Relaxed point defects in ZnMgO2 (Fd-3m)

Each is one defect in a periodic cell, named by the atoms that it adds and removes. Nearby atoms may have rearranged, and its site needn't be the most stable one. Unless it was free, the lattice is the bulk crystal's, which may come from another functional.

F in place of one O atom (FMg52O103Zn52, charge +1), relaxed in r2SCAN:
208
Lattice="12.7094 0 -4.2365 4.2365 -12.7094 0 0 4.2365 -12.7094" pbc="T T T"
O 14.772 -6.38 -14.854
O 12.725 -8.451 -14.847
Mg 14.813 -8.48 -14.826
Mg 12.694 -6.355 -14.827
O 10.604 -6.331 -14.798
O 12.678 -4.259 -14.801
Mg 10.587 -4.233 -14.825
Zn 14.805 -4.22 -14.826
Mg 8.475 -2.115 -14.825
O 10.564 -2.143 -14.844
Zn 12.703 -2.119 -14.819
O 8.452 -0.019 -14.801
Zn 10.591 -0.002 -14.825
O 12.732 0.014 -14.848
Zn 8.477 2.118 -14.825
O 10.623 2.15 -14.803
Mg 12.701 2.103 -14.825
Zn 6.363 -6.346 -12.847
O 6.377 -8.458 -12.693
Mg 8.472 -8.467 -12.702
Zn 12.705 -8.474 -12.707
O 14.859 -8.485 -12.739
O 10.558 -8.444 -12.678
O 8.462 -6.373 -12.656
Mg 10.594 -6.355 -12.71
Zn 14.807 -6.356 -12.69
O 4.251 -6.333 -12.694
O 12.683 -6.334 -12.73
O 10.608 -4.263 -12.726
Mg 4.243 -4.238 -12.702
O 6.338 -4.247 -12.657
Zn 8.478 -4.232 -12.704
Mg 12.706 -4.238 -12.705
O 14.809 -4.224 -12.692
O 4.267 -2.152 -12.679
Mg 6.356 -2.112 -12.711
O 8.446 -2.097 -12.726
Zn 10.593 -2.115 -12.707
O 12.734 -2.146 -12.684
O 2.098 0.015 -12.687
Zn 4.239 -0.004 -12.709
O 6.378 -0.018 -12.729
Mg 8.476 0.005 -12.707
O 10.572 0.025 -12.687
Zn 12.712 -0.005 -12.707
Mg 2.12 2.103 -12.716
O 4.207 2.15 -12.72
Zn 6.356 2.117 -12.71
O 8.498 2.102 -12.686
Mg 10.595 2.122 -12.707
O 12.697 2.149 -12.739
Zn 6.364 -8.612 -10.582
O 4.25 -8.458 -10.569
Mg 10.598 -8.476 -10.589
O 12.692 -8.493 -10.567
Zn 14.826 -8.475 -10.589
O 8.463 -8.422 -10.607
O 10.584 -6.378 -10.613
Zn 12.714 -6.353 -10.585
Zn 4.098 -6.347 -10.582
Mg 8.558 -6.343 -10.578
O 14.858 -6.331 -10.57
O 8.443 -4.266 -10.561
O 4.289 -4.248 -10.608
Mg 6.368 -4.152 -10.578
Zn 10.604 -4.223 -10.589
O 12.736 -4.214 -10.611
O 2.148 -2.106 -10.566
Mg 4.235 -2.116 -10.591
O 6.333 -2.126 -10.614
Zn 8.482 -2.102 -10.588
O 10.615 -2.094 -10.567
Mg 12.714 -2.117 -10.589
Mg 2.119 -0.015 -10.591
O 4.215 -0.027 -10.569
Zn 6.361 0.004 -10.589
O 8.499 0.029 -10.613
Mg 10.597 0.005 -10.59
O 12.691 -0.022 -10.572
O 2.092 2.062 -10.616
Zn 4.255 2.098 -10.591
O 6.375 2.148 -10.567
Mg 8.478 2.121 -10.59
O 10.574 2.101 -10.616
Zn 12.707 2.119 -10.593
F 6.468 -6.242 -10.477
Mg 10.594 -10.589 -8.47
O 12.691 -10.565 -8.493
Zn 14.827 -10.589 -8.467
Mg 4.243 -8.467 -8.474
Zn 8.477 -8.468 -8.467
O 10.613 -8.491 -8.499
Mg 12.714 -8.472 -8.469
O 6.337 -8.421 -8.484
O 4.288 -6.372 -8.483
Zn 10.608 -6.353 -8.464
Mg 14.831 -6.354 -8.467
O 8.444 -6.325 -8.502
O 6.384 -4.266 -8.501
Zn 4.241 -4.231 -8.468
Mg 8.48 -4.23 -8.466
Zn 12.713 -4.235 -8.463
Mg 2.12 -2.123 -8.469
O 4.22 -2.102 -8.499
Zn 6.356 -2.106 -8.459
O 8.495 -2.138 -8.45
Mg 10.595 -2.115 -8.47
O 12.691 -2.094 -8.492
O 2.144 -0.032 -8.495
Mg 4.24 -0.004 -8.474
O 6.335 0.027 -8.45
Zn 8.482 0.003 -8.47
O 10.618 -0.02 -8.493
Mg 12.711 0.001 -8.476
Zn 2.119 2.095 -8.455
O 4.253 2.1 -8.459
O 14.812 -8.45 -8.447
O 12.738 -6.377 -8.446
Mg 6.367 -6.342 -8.388
O 10.571 -4.215 -8.45
Mg 8.476 -10.589 -6.359
O 10.566 -10.609 -6.381
Zn 12.707 -10.59 -6.354
Mg 6.354 -8.474 -6.351
Zn 10.595 -8.472 -6.353
O 12.735 -8.451 -6.373
O 4.266 -8.443 -6.388
O 6.332 -6.377 -6.361
O 14.811 -6.381 -6.372
Mg 2.121 -4.235 -6.351
O 8.495 -4.214 -6.374
Mg 10.594 -4.234 -6.351
O 2.101 -2.145 -6.379
Zn 4.238 -2.117 -6.351
Mg 8.475 -2.115 -6.351
O 10.572 -2.138 -6.373
Zn 12.71 -2.119 -6.353
Zn 2.126 -0.007 -6.355
O 4.261 0.024 -6.382
Mg 6.357 0.004 -6.353
Zn 10.592 0 -6.354
O 12.74 0.029 -6.371
O 6.379 -10.562 -6.341
O 14.859 -10.568 -6.322
O 8.446 -8.49 -6.338
Mg 14.832 -8.472 -6.35
Mg 4.234 -6.354 -6.347
Zn 8.486 -6.354 -6.342
Mg 12.715 -6.355 -6.349
O 10.616 -6.331 -6.331
O 4.219 -4.263 -6.332
O 12.69 -4.257 -6.327
Zn 6.357 -4.228 -6.337
O 6.378 -2.095 -6.329
O 8.453 -0.019 -6.329
Mg 6.354 -10.591 -4.251
O 8.45 -10.566 -4.267
O 6.376 -8.494 -4.262
O 4.216 -6.332 -4.253
O 12.688 -6.336 -4.254
O 2.144 -4.258 -4.254
O 10.616 -4.256 -4.255
O 8.452 -2.092 -4.255
O 6.374 -0.018 -4.257
O 4.258 -10.611 -4.221
Zn 10.591 -10.583 -4.243
O 12.724 -10.612 -4.214
Mg 14.813 -10.59 -4.244
Zn 4.236 -8.471 -4.24
Mg 8.472 -8.47 -4.239
Zn 12.704 -8.471 -4.234
O 14.858 -8.503 -4.248
O 10.563 -8.448 -4.212
O 8.495 -6.375 -4.209
Mg 10.592 -6.353 -4.231
Zn 6.357 -6.349 -4.231
Mg 4.238 -4.234 -4.231
O 6.333 -4.211 -4.207
Zn 8.475 -4.228 -4.233
Mg 12.71 -4.24 -4.234
Zn 2.12 -2.118 -4.238
O 4.258 -2.138 -4.21
Mg 6.355 -2.113 -4.231
Zn 10.59 -2.118 -4.235
O 12.739 -2.135 -4.206
O 2.098 0.022 -4.222
Zn 4.239 0.002 -4.241
Mg 8.469 0.002 -4.235
O 10.574 0.03 -4.206
Zn 12.706 -0.004 -4.24
O 6.33 -10.618 -2.173
Mg 4.229 -10.59 -2.132
Zn 8.49 -10.591 -2.141
O 4.225 -8.503 -2.086
Zn 6.354 -8.455 -2.138
O 8.486 -8.456 -2.136
Zn 4.235 -6.353 -2.118
O 6.378 -6.335 -2.087
Zn 2.12 -4.232 -2.118
O 4.26 -4.212 -2.134
Mg 6.356 -4.232 -2.115
O 2.142 -2.087 -2.086
Mg 4.238 -2.114 -2.113
O 6.329 -2.136 -2.135
Mg 2.12 -0.009 -2.133
O 4.206 -0.012 -2.087
Zn 6.353 -0.003 -2.117
Zn 2.119 -6.357 -0.002

F in place of one O atom (FMg24O47Zn24, charge +1), relaxed in HSE06:
96
Lattice="8.4729 4.2365 -4.2365 4.2365 -8.4729 -4.2365 -4.2365 -4.2365 -8.4729" pbc="T T T"
O 6.293 -6.384 -14.858
Mg 6.337 -8.482 -14.832
Zn 8.331 -6.352 -14.828
Zn 2.123 -10.588 -12.851
O 2.096 -8.488 -12.666
Zn 4.234 -8.472 -12.713
O 6.376 -8.49 -12.74
Zn 6.333 -6.358 -12.703
O 8.52 -6.377 -12.729
O 4.203 -6.342 -12.731
Mg 4.226 -4.242 -12.713
O 6.332 -4.231 -12.706
O 4.264 -2.137 -12.688
Mg 6.356 -2.134 -12.718
O 0.043 -8.483 -10.61
O 4.208 -8.505 -10.573
Mg 2.127 -8.387 -10.585
O 2.088 -6.359 -10.616
Mg 8.473 -6.358 -10.594
Mg -0.002 -6.346 -10.59
Zn 4.238 -6.348 -10.594
O 6.38 -6.34 -10.585
O 8.457 -4.268 -10.58
O -0.03 -4.247 -10.564
Zn 2.115 -4.235 -10.593
O 4.253 -4.222 -10.62
Mg 6.353 -4.249 -10.601
Zn 10.593 -4.237 -10.586
O 6.331 -2.175 -10.625
O 2.14 -2.091 -10.57
Mg 4.228 -2.136 -10.598
Zn 8.485 -2.139 -10.595
Zn 6.36 -0.14 -10.592
O 4.248 0.01 -10.577
F 2.233 -10.479 -10.484
Zn 0.001 -8.476 -8.474
O 2.143 -8.502 -8.504
Mg 4.241 -8.472 -8.478
O 4.25 -6.38 -8.464
Mg 6.353 -6.359 -8.488
O -0.023 -6.332 -8.491
Zn 2.118 -6.344 -8.473
O 8.452 -6.337 -8.502
O 6.372 -4.265 -8.505
O -2.097 -4.224 -8.463
Mg 0 -4.231 -8.471
Zn 4.235 -4.239 -8.481
Mg 8.468 -4.245 -8.482
O 10.572 -4.21 -8.451
Mg 2.129 -2.116 -8.48
O 4.228 -2.095 -8.509
Zn 6.352 -2.139 -8.469
O 8.48 -2.143 -8.466
Mg 10.574 -2.117 -8.482
Mg 4.241 0.001 -8.484
O 6.338 0.045 -8.492
O 2.094 -4.209 -8.446
O -0.009 -2.135 -8.43
Mg 6.365 2.126 -8.393
O 4.26 -8.449 -6.377
Mg 4.23 -6.355 -6.374
O 6.327 -6.384 -6.412
O -0.006 -4.192 -6.375
Mg 2.129 -4.239 -6.352
Zn 6.351 -4.228 -6.379
O 8.477 -4.227 -6.381
O 2.121 -2.142 -6.382
Zn 4.239 -2.118 -6.359
Mg 8.458 -2.122 -6.359
Zn 2.132 0.004 -6.361
O 4.267 0.025 -6.394
Mg 6.354 -0.006 -6.353
Zn 10.57 0.01 -6.358
O 6.335 2.094 -6.365
O 2.142 -6.332 -6.332
O 4.227 -4.267 -6.331
Mg 0.091 -2.11 -6.35
O 6.37 -2.1 -6.34
O 8.443 -0.019 -6.341
O 2.14 -4.26 -4.252
O -0.024 -2.095 -4.268
O 6.369 -0.019 -4.257
O 4.246 -6.336 -4.228
Zn 0 -4.238 -4.237
Mg 4.239 -4.24 -4.235
Zn 2.133 -2.119 -4.234
O 4.263 -2.147 -4.21
Mg 6.352 -2.114 -4.244
O 2.101 0.011 -4.229
Zn 4.24 -0.001 -4.244
Zn 6.355 2.116 -4.241
Zn 0.003 -2.117 -2.112
O 2.143 -2.096 -2.093
Mg 2.119 -0.008 -2.136
Zn 4.249 2.115 -2.143
Zn -0.002 -0.003 -0.004
